Relaxed surfaces of HfMg3Be2B26 (P-1)

Miller indices refer to the conventional cell with roughly a = 8.2 Å, b = 6.1 Å, c = 7.4 Å, alpha = 65.5°, beta = 56.3°, gamma = 90.0°. A slab's termination, or an adsorbate's site, needn't be the most stable one. Unless it was free, the lattice is the bulk crystal's, which may come from another functional.

A (001) slab (52 B, 4 Be, 2 Hf and 6 Mg atoms), relaxed in r2SCAN+rVV10 with the first 31 atoms held:
64
Lattice="6.1287 0 0 0.222 8.1157 0 0 0 25.5367" pbc="T T F"
B 2.42 5.529 10.815
B 4.299 5.555 10.8
B 1.276 6.891 10.824
B 4.823 3.864 10.941
B 5.553 6.929 10.878
Be 1.809 0.487 10.951
B 4.899 0.555 11.023
B 0.24 1.584 10.966
B 3.311 2.765 11.005
B 1.854 3.854 10.958
B 0.304 3.328 11.567
B 3.375 1.096 11.69
B 3.377 4.426 11.887
B 0.437 8.09 11.914
Mg 1.833 2.239 12.784
Hf 4.897 2.239 12.784
Mg 0.412 5.43 12.815
Mg 3.475 7.163 12.753
B 0.288 0.052 13.681
B 3.451 4.504 13.654
B 0.291 3.382 13.877
B 3.361 1.15 14.001
B 4.895 3.923 14.545
B 1.811 0.624 14.61
B 4.971 0.614 14.627
B 0.354 1.713 14.562
B 3.426 2.894 14.601
Be 1.856 3.991 14.617
B 2.611 5.703 14.744
B 4.463 5.665 14.69
B 1.468 7.065 14.753
Mg 4.89 6.213 7.288
Hf 1.762 6.091 7.501
Mg 3.188 1.282 8.008
B 0.128 0.299 8.434
B 3.307 4.051 8.391
B 3.281 7.233 8.581
B 0.231 5.122 8.743
B 1.773 7.829 9.238
B 1.867 4.547 9.319
B 4.83 4.562 9.308
B 3.365 5.623 9.275
B 0.338 6.846 9.302
Be 4.881 7.865 9.331
B 1.113 1.48 9.409
B 5.385 1.507 9.443
B 2.364 2.875 9.49
B 4.271 2.896 9.461
B 5.71 7.034 14.784
B 1.322 1.579 16.044
B 5.506 1.569 16.059
B 4.436 2.939 16.083
B 2.532 2.956 16.11
B 2.111 4.765 16.33
Be 5.123 4.776 16.314
B 3.556 5.766 16.299
B 0.529 6.956 16.326
B 2.026 8.015 16.255
B 5.174 8.006 16.273
B 3.59 7.409 16.614
B 3.532 4.137 16.846
B 0.677 5.362 16.831
B 0.328 0.451 16.998
Mg 0.461 3.19 17.426
